Relaxed structures from a DFT study of C at the coincidence interface of Rh(111) with O-terminated α-quartz SiO2(0001)

They can include metastable forms and reference structures, such as a clean host or a free molecule. Learned potentials proposed many of the starting structures, and made any amorphous part.

A periodic cell (CO48Rh92Si20), relaxed in r2SCAN with the first 25 atoms held:
161
Lattice="9.4058 2.3273 0 -6.7184 6.982 0 1.2485 0.1723 25.9086" pbc="T T T"
Si 6.759 2.801 22.11
Si -1.368 5.138 22.058
Si 3.538 5.823 22.062
Si 2.086 1.313 22.208
O 3.373 4.377 22.746
O -1.417 3.805 22.944
O 6.399 4.162 22.872
O -1.533 6.417 23.088
O -4.511 6.906 23.083
O 6.554 1.607 23.213
O 1.36 2.375 23.244
O 3.611 6.901 23.314
Rh -2.983 6.443 24.559
Rh 3.714 4.147 24.734
Rh -0.254 1.803 24.829
Rh 5.121 1.808 24.815
Rh 1.062 4.144 24.845
Rh 6.403 4.155 24.824
Rh -0.327 6.392 24.82
Rh 5.032 6.444 24.834
Rh 1.053 8.769 24.837
Rh 3.719 8.832 24.817
Rh 2.431 1.874 24.937
Rh -1.655 4.065 24.865
Rh 2.333 6.461 24.858
Rh 2.514 0.855 1.036
Rh 3.831 3.188 1.031
Rh 6.524 3.199 1.034
Rh -2.917 5.511 1.047
Rh -0.212 5.506 1.026
Rh 5.146 5.515 1.042
Rh 1.159 7.853 1.041
Rh -0.187 0.839 1.097
Rh -1.557 3.188 1.097
Rh 1.162 3.194 1.106
Rh 2.484 5.505 1.105
Rh -1.54 7.822 1.111
Rh 3.849 7.843 1.055
Rh 2.498 2.376 3.246
Rh 7.869 2.372 3.234
Rh -4.228 4.718 3.231
Rh 3.841 4.701 3.246
Rh -5.566 7.032 3.244
Rh -0.196 7.026 3.244
Rh -0.189 2.38 3.253
Rh 5.189 2.373 3.265
Rh -1.545 4.699 3.261
Rh 1.15 4.714 3.259
Rh 6.532 4.699 3.252
Rh -2.872 7.029 3.275
Rh 2.493 7.027 3.277
Rh 1.161 1.588 5.444
Rh 6.53 1.593 5.446
Rh -2.886 3.914 5.436
Rh -0.189 3.922 5.435
Rh 2.502 3.917 5.442
Rh 5.187 3.919 5.439
Rh 7.877 3.913 5.438
Rh -1.532 6.244 5.445
Rh 3.84 6.243 5.448
Rh 3.847 1.589 5.459
Rh -4.223 6.24 5.455
Rh 1.164 6.252 5.45
Rh 2.502 8.571 5.451
Rh -0.186 0.801 7.63
Rh 2.488 0.8 7.637
Rh -1.515 3.124 7.624
Rh 1.153 3.14 7.63
Rh 3.839 3.132 7.644
Rh 6.545 3.131 7.641
Rh -2.87 5.452 7.633
Rh -0.17 5.468 7.615
Rh 5.198 5.466 7.613
Rh -1.524 7.787 7.646
Rh 1.168 7.787 7.645
Rh 2.499 5.459 7.67
Rh 3.833 7.784 7.667
Rh -0.174 2.314 9.791
Rh 2.507 2.331 9.817
Rh 5.209 2.362 9.779
Rh -1.53 4.669 9.783
Rh 3.861 4.699 9.782
Rh 6.551 4.654 9.82
Rh -2.873 6.987 9.786
Rh -0.174 6.986 9.806
Rh 5.195 7.007 9.804
Rh 7.886 2.309 9.871
Rh 1.18 4.669 9.853
Rh -5.557 6.967 9.861
Rh 2.506 6.974 9.94
Rh 1.197 1.542 11.938
Rh 3.863 1.533 11.886
Rh -2.84 3.892 11.931
Rh 5.219 3.921 11.936
Rh -1.541 6.183 11.904
Rh 6.516 1.596 11.968
Rh -0.232 3.831 11.953
Rh 2.623 3.842 12.034
Rh 7.895 3.895 12
Rh 3.926 6.27 12.014
Rh -4.182 6.243 12.077
Rh 2.527 8.559 12.05
Rh 1.133 6.262 12.179
C 1.164 4.471 13.114
O 4.989 1.447 13.683
O 5.556 5.951 13.682
O 3.868 3.758 13.756
O 7.993 4.056 13.963
O 2.809 8.817 13.977
O -3.697 6.199 14.26
O 0.35 6.84 14.28
O 1.126 4.325 14.397
Rh -1.685 6.587 14.358
Si 4.384 2.597 14.743
Si 8.934 3.072 14.831
Si -3.554 4.674 14.856
Si 1.115 5.791 15.219
O -1.941 4.772 15.386
O 0.738 1.625 15.485
O 2.625 6.207 15.471
O 3.326 1.821 15.681
O 5.583 3.135 15.665
O 8.103 2.469 16.098
O 5.087 6.533 16.192
Si 1.963 1.547 16.515
O 0.367 5.301 16.552
Si 3.617 6.158 16.742
Si 6.647 2.584 16.751
Si -1.137 4.789 16.849
O -0.548 8.102 17.243
O -4.772 7.094 17.277
O -1.221 3.301 17.415
O 3.512 4.71 17.433
O 1.874 2.672 17.672
O 3.154 7.272 17.793
O -1.71 5.873 17.897
O 6.65 3.581 18.018
Si 3.819 8.602 18.417
Si 2.59 3.867 18.475
Si -1.045 7.235 18.513
Si 7.295 4.936 18.587
O 9.301 2.453 19.032
O 6.117 5.952 18.977
O 1.417 4.739 19.136
O -2.236 7.979 19.291
O 0.21 6.985 19.502
O 4.811 8.153 19.601
O 3.545 3.381 19.672
O -1.154 2.339 19.863
Si 5.681 6.934 20.183
Si 9.088 3.365 20.349
Si 1.037 5.819 20.27
Si 4.337 2.18 20.385
O 5.809 2.646 20.815
O 1.162 1.356 20.887
O -2.446 5.278 20.88
O 2.36 6.318 21.042
O 4.9 6.019 21.234
O 0.092 5.17 21.384
O 8.278 2.658 21.547
O 3.57 1.661 21.701

A periodic cell (CO48Rh92Si20), relaxed in r2SCAN with the first 25 atoms held:
161
Lattice="9.4058 2.3273 0 -6.7184 6.982 0 1.2485 0.1723 25.9086" pbc="T T T"
Si 6.759 2.801 22.11
Si -1.368 5.138 22.058
Si 3.538 5.823 22.062
Si 2.086 1.313 22.208
O 3.373 4.377 22.746
O -1.417 3.805 22.944
O 6.399 4.162 22.872
O -1.533 6.417 23.088
O -4.511 6.906 23.083
O 6.554 1.607 23.213
O 1.36 2.375 23.244
O 3.611 6.901 23.314
Rh -2.983 6.443 24.559
Rh 3.714 4.147 24.734
Rh -0.254 1.803 24.829
Rh 5.121 1.808 24.815
Rh 1.062 4.144 24.845
Rh 6.403 4.155 24.824
Rh -0.327 6.392 24.82
Rh 5.032 6.444 24.834
Rh 1.053 8.769 24.837
Rh 3.719 8.832 24.817
Rh 2.431 1.874 24.937
Rh -1.655 4.065 24.865
Rh 2.333 6.461 24.858
Rh 2.516 0.872 1.041
Rh 3.831 3.203 1.031
Rh 6.525 3.215 1.034
Rh -2.915 5.527 1.048
Rh -0.209 5.521 1.026
Rh 5.148 5.53 1.044
Rh 1.161 7.868 1.042
Rh -0.187 0.856 1.098
Rh -1.555 3.204 1.098
Rh 1.166 3.211 1.106
Rh 2.487 5.523 1.109
Rh -1.538 7.84 1.113
Rh 3.852 7.861 1.053
Rh 2.502 2.41 3.248
Rh 7.874 2.404 3.234
Rh -4.223 4.75 3.229
Rh -5.562 7.066 3.247
Rh -0.192 7.058 3.245
Rh -0.186 2.411 3.257
Rh 5.192 2.408 3.268
Rh -1.541 4.73 3.263
Rh 1.154 4.746 3.262
Rh 3.844 4.735 3.254
Rh 6.537 4.731 3.256
Rh -2.868 7.062 3.276
Rh 2.5 7.06 3.279
Rh 6.537 1.641 5.447
Rh -2.874 3.957 5.441
Rh -0.181 3.968 5.439
Rh 2.508 3.965 5.448
Rh 5.19 3.963 5.447
Rh 7.885 3.959 5.444
Rh -1.522 6.292 5.443
Rh 1.167 1.637 5.452
Rh 3.851 1.639 5.457
Rh -4.212 6.293 5.454
Rh 1.172 6.302 5.451
Rh 3.847 6.298 5.459
Rh 2.509 8.624 5.45
Rh -1.501 3.185 7.634
Rh 1.163 3.202 7.644
Rh 6.555 3.193 7.645
Rh -2.873 5.523 7.617
Rh -0.159 5.529 7.612
Rh 5.212 5.532 7.609
Rh -1.515 7.847 7.65
Rh 1.18 7.855 7.644
Rh -0.172 0.872 7.652
Rh 2.495 0.871 7.65
Rh 3.846 3.193 7.655
Rh 2.508 5.521 7.678
Rh 3.843 7.848 7.651
Rh -0.17 2.401 9.833
Rh 2.516 2.403 9.848
Rh 5.219 2.43 9.783
Rh -1.543 4.736 9.756
Rh 6.557 4.722 9.833
Rh 3.879 4.769 9.782
Rh -2.874 7.062 9.788
Rh -0.158 7.059 9.797
Rh 5.197 7.087 9.801
Rh 7.905 2.393 9.882
Rh 1.199 4.742 9.863
Rh -5.543 7.057 9.879
Rh 2.522 7.06 9.929
Rh 3.906 1.596 11.898
Rh -2.823 3.967 11.915
Rh 5.222 3.976 11.93
Rh -1.512 6.243 11.866
Rh 6.536 1.666 11.974
Rh -0.202 3.985 11.973
Rh 7.89 3.964 12.038
Rh 3.908 6.343 12.007
Rh 2.555 8.651 12.037
Rh 1.22 1.699 12.144
Rh 2.609 3.998 12.068
Rh -4.171 6.349 12.083
Rh 1.144 6.351 12.067
C 1.146 3.416 13.241
O 5.498 6.003 13.63
O 5.121 1.413 13.718
O 3.95 3.725 13.71
O 7.939 3.961 14.005
O 2.724 8.683 13.992
O 0.451 6.428 14.112
O -3.66 6.23 14.278
Rh -1.615 6.505 14.328
O 1.17 3.795 14.481
Si 4.413 2.555 14.723
Si -3.572 4.686 14.832
Si 8.871 2.946 14.853
Si 1.182 5.379 15.081
O -1.953 4.702 15.345
O 2.669 5.856 15.383
O 0.682 1.44 15.55
O 3.279 1.785 15.57
O 5.516 3.139 15.733
O 8.01 2.336 16.09
O 5.067 6.518 16.153
Si 1.974 1.489 16.487
O 0.377 5.123 16.45
Si 3.599 6.097 16.683
Si 6.582 2.515 16.779
Si -1.132 4.675 16.803
O -0.672 8.041 17.225
O -4.683 7.079 17.322
O -1.261 3.184 17.351
O 3.567 4.741 17.541
O 1.903 2.681 17.578
O 3.087 7.315 17.595
O -1.656 5.752 17.884
O 6.655 3.476 18.068
Si 3.814 8.544 18.357
Si 2.611 3.817 18.47
Si -1.048 7.136 18.506
Si 7.305 4.852 18.579
O 9.32 2.396 19.021
O 6.147 5.874 18.991
O 1.425 4.646 19.167
O 0.266 6.929 19.426
O -2.209 7.832 19.37
O 4.766 8.011 19.536
O 3.556 3.251 19.631
O -1.105 2.299 19.831
Si 5.69 6.867 20.175
Si 9.11 3.316 20.333
Si 1.054 5.778 20.253
Si 4.357 2.095 20.394
O 5.815 2.61 20.816
O 1.183 1.311 20.875
O -2.46 5.252 20.882
O 2.372 6.297 21.021
O 4.911 5.978 21.247
O 0.087 5.186 21.378
O 8.28 2.65 21.543
O 3.58 1.65 21.729

A periodic cell (CO48Rh92Si20), relaxed in r2SCAN with the first 25 atoms held:
161
Lattice="9.4058 2.3273 0 -6.7184 6.982 0 1.2485 0.1723 25.9086" pbc="T T T"
Si 6.759 2.801 22.11
Si -1.368 5.138 22.058
Si 3.538 5.823 22.062
Si 2.086 1.313 22.208
O 3.373 4.377 22.746
O -1.417 3.805 22.944
O 6.399 4.162 22.872
O -1.533 6.417 23.088
O -4.511 6.906 23.083
O 6.554 1.607 23.213
O 1.36 2.375 23.244
O 3.611 6.901 23.314
Rh -2.983 6.443 24.559
Rh 3.714 4.147 24.734
Rh -0.254 1.803 24.829
Rh 5.121 1.808 24.815
Rh 1.062 4.144 24.845
Rh 6.403 4.155 24.824
Rh -0.327 6.392 24.82
Rh 5.032 6.444 24.834
Rh 1.053 8.769 24.837
Rh 3.719 8.832 24.817
Rh 2.431 1.874 24.937
Rh -1.655 4.065 24.865
Rh 2.333 6.461 24.858
Rh 2.507 0.857 1.04
Rh 3.823 3.191 1.03
Rh 6.518 3.203 1.035
Rh -2.922 5.513 1.05
Rh -0.22 5.508 1.027
Rh 5.14 5.519 1.044
Rh 1.152 7.856 1.046
Rh -0.193 0.842 1.103
Rh -1.564 3.19 1.103
Rh 1.153 3.194 1.107
Rh 2.475 5.507 1.105
Rh -1.548 7.826 1.114
Rh 3.842 7.846 1.06
Rh 2.487 2.385 3.247
Rh 7.858 2.379 3.24
Rh -4.243 4.723 3.24
Rh 3.826 4.71 3.241
Rh -0.212 7.03 3.249
Rh -0.204 2.387 3.26
Rh 5.177 2.381 3.265
Rh -1.563 4.703 3.275
Rh 1.133 4.719 3.259
Rh 6.514 4.706 3.262
Rh -5.577 7.037 3.253
Rh -2.884 7.035 3.281
Rh 2.476 7.033 3.28
Rh 1.145 1.603 5.448
Rh 6.507 1.605 5.445
Rh -0.208 3.929 5.449
Rh 2.479 3.923 5.442
Rh 5.163 3.932 5.44
Rh 7.858 3.927 5.443
Rh 3.822 1.599 5.46
Rh -2.904 3.925 5.458
Rh -1.552 6.25 5.461
Rh -4.236 6.254 5.462
Rh 1.139 6.256 5.454
Rh 3.819 6.25 5.459
Rh 2.491 8.581 5.456
Rh -0.207 0.82 7.626
Rh 6.513 3.137 7.637
Rh 3.815 3.153 7.637
Rh -0.203 5.462 7.644
Rh 5.174 5.478 7.645
Rh -1.555 7.789 7.648
Rh 1.139 7.774 7.609
Rh 2.47 0.821 7.66
Rh -1.542 3.142 7.654
Rh 1.133 3.156 7.656
Rh -2.89 5.456 7.671
Rh 2.484 5.466 7.664
Rh 3.813 7.797 7.659
Rh -0.198 2.349 9.8
Rh 7.851 2.294 9.761
Rh 5.15 2.37 9.767
Rh 3.78 4.691 9.834
Rh 6.485 4.665 9.813
Rh -5.574 6.997 9.827
Rh -2.906 7.001 9.798
Rh -0.21 6.993 9.788
Rh 5.165 7.007 9.833
Rh 2.452 2.356 9.894
Rh -1.548 4.629 9.898
Rh 1.16 4.688 9.892
Rh 2.486 7.004 9.936
Rh 3.833 1.573 11.91
Rh 6.479 1.64 11.927
Rh 5.104 3.92 11.932
Rh 7.786 3.867 11.897
Rh -1.569 6.253 11.903
Rh 1.164 1.53 11.995
Rh 3.868 6.301 12.036
Rh 2.471 8.579 11.987
Rh -2.855 3.904 12.149
Rh -4.2 6.259 12.058
Rh 1.078 6.363 12.053
Rh -0.171 3.948 12.173
Rh 2.463 3.973 12.215
C -1.472 2.913 13.232
O 5.024 1.462 13.709
O 9.549 2.819 13.65
O 3.909 3.757 13.761
O 1.174 4.137 13.85
O 5.288 6.092 13.754
O 0.346 6.659 14.13
O -3.782 6.332 14.29
Rh -1.713 6.595 14.346
O -1.404 2.528 14.475
Si 4.406 2.6 14.759
Si -3.713 4.818 14.905
Si 1.133 5.435 14.85
Si 8.985 3.554 14.953
O 2.579 5.98 15.323
O -2.107 4.849 15.424
O 3.363 1.846 15.739
O 0.768 1.917 15.747
O 5.598 3.175 15.673
O 8.113 2.62 15.924
O 0.373 4.976 16.212
O 4.934 6.653 16.23
Si 2.051 1.583 16.649
Si 6.697 2.615 16.712
Si 3.459 6.154 16.662
Si -1.116 4.751 16.757
O -4.809 7.064 17.238
O -0.39 8.102 17.18
O -1.255 3.286 17.374
O 3.491 4.755 17.459
O 2.942 7.326 17.645
O -1.509 5.882 17.841
O 2.036 2.593 17.889
O 6.711 3.555 18.015
Si 3.741 8.551 18.348
Si -0.949 7.28 18.465
Si 2.644 3.915 18.556
Si 7.318 4.931 18.585
O 9.287 2.449 19.016
O 6.137 5.926 18.986
O 1.415 4.777 19.126
O 4.542 1.077 19.176
O 0.247 7.05 19.525
O 4.745 8.045 19.499
O -1.115 2.347 19.848
O 3.619 3.487 19.757
Si 5.675 6.915 20.172
Si 9.096 3.356 20.343
Si 1.037 5.85 20.273
Si 4.36 2.188 20.36
O 5.833 2.617 20.81
O 1.169 1.33 20.882
O -2.471 5.292 20.882
O 2.363 6.327 21.047
O 4.901 6.016 21.238
O 0.079 5.181 21.362
O 8.28 2.665 21.545
O 3.566 1.621 21.642

A periodic cell (CO48Rh92Si20), relaxed in r2SCAN with the first 25 atoms held:
161
Lattice="9.4058 2.3273 0 -6.7184 6.982 0 1.2485 0.1723 25.9086" pbc="T T T"
Si 6.759 2.801 22.11
Si -1.368 5.138 22.058
Si 3.538 5.823 22.062
Si 2.086 1.313 22.208
O 3.373 4.377 22.746
O -1.417 3.805 22.944
O 6.399 4.162 22.872
O -1.533 6.417 23.088
O -4.511 6.906 23.083
O 6.554 1.607 23.213
O 1.36 2.375 23.244
O 3.611 6.901 23.314
Rh -2.983 6.443 24.559
Rh 3.714 4.147 24.734
Rh -0.254 1.803 24.829
Rh 5.121 1.808 24.815
Rh 1.062 4.144 24.845
Rh 6.403 4.155 24.824
Rh -0.327 6.392 24.82
Rh 5.032 6.444 24.834
Rh 1.053 8.769 24.837
Rh 3.719 8.832 24.817
Rh 2.431 1.874 24.937
Rh -1.655 4.065 24.865
Rh 2.333 6.461 24.858
Rh 2.507 0.868 1.043
Rh 3.824 3.2 1.034
Rh 6.521 3.209 1.038
Rh -2.921 5.522 1.05
Rh -0.218 5.517 1.029
Rh 5.142 5.525 1.046
Rh 1.155 7.865 1.047
Rh -0.191 0.852 1.103
Rh -1.563 3.199 1.103
Rh 1.155 3.206 1.11
Rh 2.478 5.518 1.11
Rh -1.546 7.836 1.115
Rh 3.844 7.855 1.06
Rh 7.86 2.396 3.242
Rh -4.237 4.741 3.239
Rh -0.201 2.403 3.265
Rh 2.487 2.4 3.254
Rh 5.178 2.399 3.268
Rh -1.556 4.723 3.274
Rh 1.137 4.739 3.264
Rh 3.828 4.726 3.25
Rh 6.518 4.722 3.264
Rh -5.575 7.054 3.256
Rh -2.88 7.055 3.28
Rh -0.207 7.05 3.252
Rh 2.482 7.052 3.288
Rh 2.484 3.946 5.447
Rh -0.206 3.955 5.45
Rh 5.172 3.952 5.446
Rh 1.143 1.627 5.46
Rh 3.829 1.624 5.467
Rh 6.518 1.631 5.457
Rh -2.896 3.948 5.455
Rh 7.862 3.951 5.456
Rh -4.236 6.282 5.462
Rh -1.545 6.276 5.462
Rh 1.147 6.288 5.457
Rh 3.83 6.282 5.46
Rh 2.489 8.613 5.462
Rh 3.811 3.178 7.642
Rh -2.88 5.5 7.647
Rh -0.187 5.519 7.636
Rh 2.481 5.497 7.642
Rh 5.175 5.518 7.631
Rh -1.547 7.837 7.646
Rh -0.206 0.852 7.653
Rh 2.47 0.851 7.661
Rh -1.533 3.173 7.657
Rh 1.135 3.18 7.655
Rh 6.52 3.18 7.659
Rh 1.151 7.833 7.661
Rh 3.825 7.825 7.683
Rh 5.153 2.412 9.791
Rh 3.838 4.706 9.808
Rh 6.499 4.712 9.842
Rh -2.897 7.048 9.8
Rh -0.234 7.072 9.806
Rh 5.205 7.069 9.813
Rh -0.207 2.379 9.868
Rh 2.462 2.364 9.904
Rh 7.839 2.401 9.886
Rh -1.528 4.688 9.856
Rh 1.11 4.694 9.853
Rh -5.569 7.042 9.852
Rh 2.482 7.111 9.904
C 2.47 5.491 11.142
Rh 3.84 1.595 11.929
Rh -2.845 3.966 11.949
Rh -1.555 6.25 11.909
Rh 1.145 1.555 12.047
Rh 6.48 1.694 11.983
Rh 5.175 3.951 11.975
Rh 7.819 4.002 12.043
Rh -0.21 3.966 12.064
Rh -4.191 6.304 12.062
Rh 2.471 8.67 12.056
Rh 1.054 6.442 12.189
Rh 3.927 6.35 12.159
Rh 2.468 3.91 12.366
O 5.005 1.426 13.729
O 9.828 2.557 13.744
O 5.463 6.029 13.659
O 3.945 3.754 13.819
O 1.046 4.116 13.88
O 7.883 4.323 14.018
O 0.362 6.669 14.202
O -3.711 6.24 14.29
Rh -1.684 6.546 14.361
Si 4.391 2.555 14.797
Si 8.925 3.402 14.821
Si -3.613 4.711 14.87
Si 1.126 5.402 14.891
O 2.609 5.907 15.287
O -2.007 4.737 15.379
O 3.256 1.831 15.681
O 0.627 1.887 15.682
O 5.574 3.085 15.733
O 8.131 2.454 15.89
O 4.988 6.534 16.161
O 0.414 4.979 16.285
Si 1.923 1.577 16.574
Si 3.501 6.084 16.622
Si 6.737 2.515 16.697
Si -1.087 4.691 16.771
O -4.87 7.06 17.188
O -0.402 8.016 17.179
O -1.241 3.23 17.377
O 3.492 4.694 17.433
O 2.993 7.262 17.598
O 1.947 2.588 17.822
O -1.541 5.817 17.839
O 6.775 3.463 18
Si 3.754 8.504 18.31
Si 2.62 3.864 18.519
Si -0.965 7.213 18.465
Si 7.341 4.851 18.575
O 9.296 2.342 19.047
O 6.152 5.829 19.002
O 1.426 4.743 19.138
O -2.175 7.995 19.199
O 4.806 8.001 19.421
O 0.238 6.999 19.521
O 3.6 3.412 19.706
O -1.083 2.284 19.833
Si 5.697 6.873 20.145
Si 9.11 3.291 20.341
Si 1.042 5.818 20.277
Si 4.363 2.152 20.353
O 5.828 2.613 20.811
O 1.179 1.287 20.88
O -2.457 5.262 20.867
O 2.361 6.319 21.049
O 4.897 6.021 21.233
O 0.09 5.167 21.382
O 8.282 2.643 21.56
O 3.57 1.622 21.654

A periodic cell (CO48Rh92Si20), relaxed in r2SCAN with the first 25 atoms held:
161
Lattice="9.4058 2.3273 0 -6.7184 6.982 0 1.2485 0.1723 25.9086" pbc="T T T"
Si 6.759 2.801 22.11
Si -1.368 5.138 22.058
Si 3.538 5.823 22.062
Si 2.086 1.313 22.208
O 3.373 4.377 22.746
O -1.417 3.805 22.944
O 6.399 4.162 22.872
O -1.533 6.417 23.088
O -4.511 6.906 23.083
O 6.554 1.607 23.213
O 1.36 2.375 23.244
O 3.611 6.901 23.314
Rh -2.983 6.443 24.559
Rh 3.714 4.147 24.734
Rh -0.254 1.803 24.829
Rh 5.121 1.808 24.815
Rh 1.062 4.144 24.845
Rh 6.403 4.155 24.824
Rh -0.327 6.392 24.82
Rh 5.032 6.444 24.834
Rh 1.053 8.769 24.837
Rh 3.719 8.832 24.817
Rh 2.431 1.874 24.937
Rh -1.655 4.065 24.865
Rh 2.333 6.461 24.858
Rh 2.503 0.867 1.041
Rh 3.819 3.2 1.032
Rh 6.513 3.211 1.035
Rh -2.928 5.524 1.047
Rh -0.223 5.518 1.026
Rh 5.135 5.527 1.044
Rh 1.148 7.865 1.044
Rh -0.199 0.852 1.101
Rh -1.568 3.201 1.1
Rh 1.15 3.206 1.106
Rh 2.472 5.518 1.106
Rh -1.553 7.836 1.113
Rh 3.838 7.855 1.057
Rh 2.474 2.403 3.247
Rh 7.844 2.399 3.235
Rh -4.254 4.744 3.234
Rh 3.815 4.73 3.249
Rh -0.222 7.049 3.248
Rh -0.215 2.405 3.257
Rh 5.163 2.401 3.268
Rh -1.574 4.723 3.269
Rh 1.124 4.737 3.258
Rh 6.505 4.725 3.257
Rh -5.59 7.057 3.252
Rh -2.895 7.056 3.28
Rh 2.465 7.054 3.279
Rh 1.126 1.631 5.449
Rh 6.492 1.628 5.446
Rh -2.922 3.954 5.444
Rh -0.224 3.96 5.443
Rh 2.463 3.957 5.446
Rh 5.143 3.957 5.446
Rh 7.84 3.953 5.441
Rh 3.807 1.628 5.458
Rh -4.255 6.284 5.459
Rh -1.566 6.279 5.455
Rh 1.127 6.287 5.45
Rh 3.8 6.287 5.463
Rh 2.467 8.611 5.451
Rh -0.224 0.855 7.631
Rh 2.449 0.856 7.65
Rh -1.56 3.179 7.638
Rh 1.11 3.192 7.647
Rh 3.795 3.188 7.646
Rh 6.495 3.177 7.632
Rh -0.214 5.509 7.626
Rh 5.148 5.52 7.62
Rh 1.124 7.831 7.639
Rh -2.908 5.503 7.656
Rh 2.457 5.507 7.677
Rh -1.572 7.83 7.652
Rh 3.797 7.84 7.667
Rh 7.834 2.347 9.813
Rh -0.231 2.391 9.794
Rh 2.452 2.41 9.84
Rh 5.135 2.413 9.777
Rh -1.56 4.681 9.849
Rh 3.761 4.736 9.843
Rh 6.44 4.739 9.773
Rh -0.234 7.029 9.789
Rh -2.942 7.059 9.802
Rh 5.129 7.071 9.812
Rh 1.142 4.714 9.901
Rh -5.614 7.044 9.869
Rh 2.452 7.043 9.923
Rh 3.768 1.618 11.917
Rh 6.431 1.651 11.947
Rh 7.679 3.899 11.876
Rh -2.941 3.965 11.924
Rh 5.097 3.968 11.945
Rh -1.613 6.248 11.888
Rh 1.088 1.634 12.029
Rh 3.823 6.344 12.022
Rh 2.453 8.629 12.041
Rh -0.25 4.019 12.13
Rh -4.264 6.327 12.096
Rh 1.043 6.393 12.063
Rh 2.467 4.029 12.205
C -0.468 2.323 13.101
O 5.073 1.415 13.682
O 5.492 5.993 13.675
O 3.956 3.701 13.817
O 1.221 4.199 13.836
O 2.537 8.802 14.025
O 0.388 6.674 14.142
O -0.83 2.135 14.332
O -3.701 6.244 14.288
Rh -1.648 6.545 14.329
Si 4.584 2.576 14.776
Si -3.585 4.708 14.848
Si 1.205 5.463 14.862
Si 9.227 3.042 15.023
O -1.969 4.732 15.339
O 2.65 6.003 15.325
O 1.221 1.359 15.442
O 5.887 3.14 15.547
O 3.698 1.8 15.899
O 0.461 4.96 16.219
O 5.051 6.557 16.17
O 8.339 2.711 16.313
Si 2.286 1.462 16.627
Si 3.557 6.162 16.646
Si -1.039 4.708 16.725
Si 6.803 2.641 16.786
O -0.34 8.131 17.21
O -1.215 3.264 17.381
O 3.531 4.781 17.473
O -4.558 7.06 17.457
O 3.089 7.372 17.603
O 1.97 2.66 17.654
O -1.468 5.876 17.756
O 6.608 3.612 18.053
Si -0.914 7.249 18.441
Si 3.816 8.571 18.416
Si 2.628 3.88 18.473
Si 7.309 4.959 18.589
O 9.314 2.462 19.015
O 6.16 6.001 18.975
O 1.415 4.714 19.119
O -2.142 7.979 19.195
O 0.284 7.002 19.494
O 3.577 3.365 19.659
O 4.677 8.028 19.656
O -1.136 2.349 19.856
Si 5.671 6.904 20.216
Si 4.364 2.139 20.341
Si 9.092 3.363 20.34
Si 1.051 5.801 20.258
O 5.816 2.619 20.816
O 1.159 1.354 20.889
O -2.477 5.298 20.904
O 2.375 6.295 21.026
O 4.924 5.955 21.259
O 0.079 5.17 21.357
O 8.276 2.66 21.537
O 3.567 1.606 21.637
